Relaxed point defects in In2AsO4I (P-1)

Each is one defect in a periodic cell, named by the atoms that it adds and removes. Nearby atoms may have rearranged, and its site needn't be the most stable one. Unless it was free, the lattice is the bulk crystal's, which may come from another functional.

N in place of one O atom (As12I12In24NO47, charge -1), relaxed in r2SCAN+rVV10:
96
Lattice="4.3542 2.0894 10.6649 12.4476 0.0443 0.2375 0.0297 13.9364 0.4231" pbc="T T T"
O 3.133 2.593 0.197
O 7.294 2.646 0.222
O 11.432 2.651 0.315
O 1.047 7.913 0.474
O 5.209 7.924 0.538
O 1.031 0.767 0.554
O 5.207 0.782 0.641
O 9.347 7.94 0.611
O 9.351 0.779 0.744
O 1.033 4.354 0.864
O 5.186 4.365 0.938
O 9.337 4.385 1.023
In 3.119 7.953 1.122
In 7.263 7.988 1.205
In 7.247 11.348 1.165
In 11.411 11.345 1.226
In 3.104 11.35 1.165
In 3.099 0.65 1.259
In 7.251 0.725 1.263
In 11.403 7.997 1.285
In 11.423 0.705 1.361
In 3.096 4.306 1.532
In 7.247 4.343 1.577
In 11.397 4.349 1.664
O 2.988 9.578 2.461
O 7.071 9.684 2.526
O 11.085 9.69 2.573
N 3.042 12.785 2.737
O 7.351 12.822 2.772
O 11.661 12.765 2.841
O 5.133 11.205 3.263
O 9.274 11.291 3.359
I 3.476 6.343 3.53
O 13.366 10.919 3.456
I 7.591 6.38 3.597
I 6.962 2.311 3.681
I 2.79 2.376 3.666
I 11.732 6.393 3.68
I 11.105 2.282 3.763
As 2.082 9.735 3.992
As 6.1 9.934 4.019
As 10.227 9.967 4.11
As 3.994 12.367 4.159
As 12.521 12.237 4.312
As 8.192 12.391 4.278
O 3.046 10.931 4.875
O 7.176 11.066 4.937
O 11.297 11.091 5.011
O 5.534 5.015 6.308
O 9.652 5.034 6.383
O 13.807 5.055 6.458
As 4.454 3.726 6.967
As 8.601 3.732 7.059
As 12.748 3.762 7.128
As 6.568 6.162 7.231
As 10.692 6.188 7.295
As 14.85 6.208 7.365
I 5.665 13.766 7.539
I 9.834 13.781 7.616
I 5.142 9.68 7.66
I 9.283 9.708 7.737
I 13.968 13.803 7.701
I 13.432 9.719 7.804
O 3.411 4.882 7.868
O 7.564 4.873 7.986
O 11.709 4.912 8.034
O 5.303 3.276 8.452
O 9.488 3.289 8.525
O 13.61 3.309 8.613
O 5.639 6.375 8.734
O 9.774 6.395 8.806
O 13.933 6.415 8.88
In 5.453 11.731 9.672
In 9.573 11.752 9.753
In 13.731 11.755 9.817
In 5.422 8.083 10.049
In 5.447 15.335 9.955
In 9.563 15.354 10.036
In 5.438 4.709 10.1
In 9.569 8.098 10.125
In 13.726 15.368 10.109
In 9.556 4.728 10.175
In 13.735 4.749 10.25
In 13.72 8.115 10.196
O 7.499 11.705 10.324
O 11.647 11.707 10.375
O 15.797 11.712 10.449
O 7.495 15.3 10.508
O 11.642 15.306 10.639
O 7.481 8.122 10.71
O 15.786 15.313 10.721
O 11.633 8.144 10.778
O 15.777 8.16 10.864
O 5.392 13.418 11.007
O 9.557 13.444 11.081
O 13.694 13.454 11.164

N in place of one O atom (As12I12In24NO47, charge +1), loosely relaxed in r2SCAN+rVV10:
96
Lattice="4.3542 2.0894 10.6649 12.4476 0.0443 0.2375 0.0297 13.9364 0.4231" pbc="T T T"
O 3.168 2.586 0.189
O 7.311 2.631 0.233
O 11.464 2.631 0.322
O 1.079 7.898 0.469
O 5.205 7.914 0.517
O 1.078 0.693 0.637
O 5.252 0.745 0.641
O 9.366 0.778 0.711
O 9.356 7.942 0.659
O 1.062 4.328 0.883
O 5.204 4.355 0.96
O 9.351 4.373 1.045
In 3.099 11.301 1.012
In 3.129 7.935 1.129
In 7.305 11.346 1.052
In 3.184 0.67 1.227
In 7.241 7.974 1.21
In 11.424 11.32 1.192
In 7.296 0.698 1.277
In 11.439 7.959 1.289
In 11.411 0.715 1.358
In 3.121 4.309 1.522
In 7.267 4.327 1.594
In 11.418 4.326 1.677
O 2.956 9.685 2.478
O 6.643 9.827 2.459
O 11.312 9.679 2.613
O 7.604 12.715 2.696
N 3.571 12.618 2.76
O 11.366 12.748 2.849
O 4.886 12.277 3.341
I 3.376 6.378 3.528
O 9.096 10.747 3.499
O 13.515 11.404 3.464
I 2.876 2.264 3.64
I 7.504 6.507 3.611
I 7.05 2.272 3.674
I 11.705 6.351 3.701
I 11.166 2.244 3.768
As 1.891 9.9 3.886
As 5.749 10.184 3.889
As 10.429 9.741 4.162
As 8.279 12.174 4.228
As 12.271 12.419 4.333
As 3.494 12.562 4.619
O 6.828 11.215 4.802
O 3.028 10.888 4.933
O 11.324 11.064 4.999
O 5.542 4.995 6.326
O 9.666 5.024 6.386
O 13.845 5.058 6.465
As 4.462 3.722 6.997
As 8.614 3.725 7.056
As 12.78 3.76 7.112
As 6.583 6.146 7.243
As 10.717 6.174 7.289
As 14.878 6.206 7.39
I 5.674 13.743 7.546
I 5.159 9.638 7.636
I 9.809 13.757 7.622
I 9.285 9.692 7.717
I 13.905 13.765 7.697
I 13.439 9.685 7.812
O 3.431 4.879 7.904
O 7.58 4.858 7.992
O 11.729 4.893 8.031
O 5.321 3.263 8.489
O 9.491 3.276 8.534
O 13.642 3.3 8.598
O 5.662 6.356 8.751
O 9.8 6.389 8.805
O 13.943 6.414 8.894
In 5.45 11.668 9.632
In 9.595 11.716 9.722
In 13.759 11.697 9.815
In 5.447 15.334 9.953
In 9.602 15.351 10.007
In 5.463 4.692 10.123
In 5.444 8.053 10.052
In 9.586 8.075 10.118
In 13.765 15.379 10.09
In 9.607 4.726 10.167
In 13.747 4.747 10.238
In 13.735 8.099 10.228
O 7.51 11.67 10.303
O 11.666 11.68 10.398
O 15.816 11.677 10.447
O 7.505 15.279 10.573
O 11.673 15.296 10.611
O 7.503 8.105 10.706
O 15.816 15.298 10.726
O 11.645 8.132 10.795
O 15.802 8.145 10.864
O 5.408 13.387 10.991
O 9.562 13.435 11.085
O 13.735 13.426 11.146

N in place of one O atom (As12I12In24NO47, atomic moments summing to 0.7 μB), loosely relaxed in r2SCAN+rVV10:
96
Lattice="4.3542 2.0894 10.6649 12.4476 0.0443 0.2375 0.0297 13.9364 0.4231" pbc="T T T"
O 3.116 2.609 0.178
O 7.256 2.623 0.239
O 1.047 7.914 0.455
O 1.013 0.757 0.565
O 5.195 7.928 0.554
O 9.353 7.944 0.626
O 5.16 0.743 0.692
O 9.322 0.782 0.735
O 1.02 4.351 0.858
O 5.167 4.365 0.953
O 9.315 4.378 1.013
In 3.102 7.955 1.134
In 3.11 11.306 1.063
In 7.254 11.325 1.145
In 3.051 0.697 1.238
In 7.264 7.962 1.195
In 11.402 11.362 1.214
In 7.233 0.704 1.292
In 11.381 0.745 1.339
In 11.412 7.994 1.282
In 3.079 4.327 1.522
In 7.23 4.329 1.589
In 11.379 4.353 1.65
O 2.862 9.638 2.454
O 7.126 9.655 2.517
O 11.282 9.716 2.611
N 3.213 12.72 2.745
O 7.376 12.76 2.777
O 11.538 12.827 2.838
O 5.14 11.064 3.293
O 9.337 11.208 3.365
O 13.557 11.371 3.447
I 3.391 6.385 3.534
I 2.819 2.32 3.633
I 7.545 6.364 3.6
I 6.974 2.265 3.703
I 11.701 6.395 3.674
I 11.126 2.3 3.753
As 1.94 9.907 3.944
As 6.211 9.838 4.035
As 10.355 9.94 4.118
As 4.148 12.222 4.274
As 8.257 12.335 4.26
As 12.404 12.449 4.336
O 3.049 10.941 4.928
O 7.225 11.026 4.931
O 11.41 11.106 5.002
O 5.531 5.012 6.303
O 9.662 5.027 6.4
O 13.805 5.046 6.457
As 4.452 3.727 6.959
As 8.605 3.733 7.07
As 12.736 3.763 7.126
As 6.567 6.162 7.221
As 10.692 6.191 7.312
As 14.846 6.203 7.365
I 5.677 13.767 7.548
I 5.121 9.682 7.649
I 9.825 13.783 7.635
I 9.264 9.691 7.71
I 13.961 13.796 7.697
I 13.42 9.704 7.806
O 3.411 4.877 7.864
O 7.561 4.875 7.984
O 11.712 4.914 8.05
O 5.305 3.273 8.448
O 9.474 3.286 8.554
O 13.603 3.303 8.609
O 5.634 6.381 8.722
O 9.769 6.394 8.819
O 13.929 6.413 8.877
In 5.435 11.716 9.648
In 9.582 11.722 9.733
In 13.732 11.743 9.812
In 5.427 15.339 9.934
In 5.415 8.08 10.039
In 9.56 15.351 10.038
In 5.415 4.719 10.08
In 9.56 8.096 10.13
In 13.71 15.372 10.103
In 9.542 4.727 10.188
In 13.694 4.751 10.238
In 13.716 8.111 10.195
O 7.496 11.683 10.305
O 11.644 11.694 10.372
O 15.791 11.718 10.455
O 7.481 15.295 10.552
O 7.473 8.126 10.708
O 11.625 15.303 10.657
O 15.776 15.319 10.715
O 11.624 8.138 10.777
O 15.772 8.158 10.854
O 15.768 4.746 10.959
O 5.39 13.42 10.993
O 9.554 13.427 11.081
O 13.694 13.45 11.161
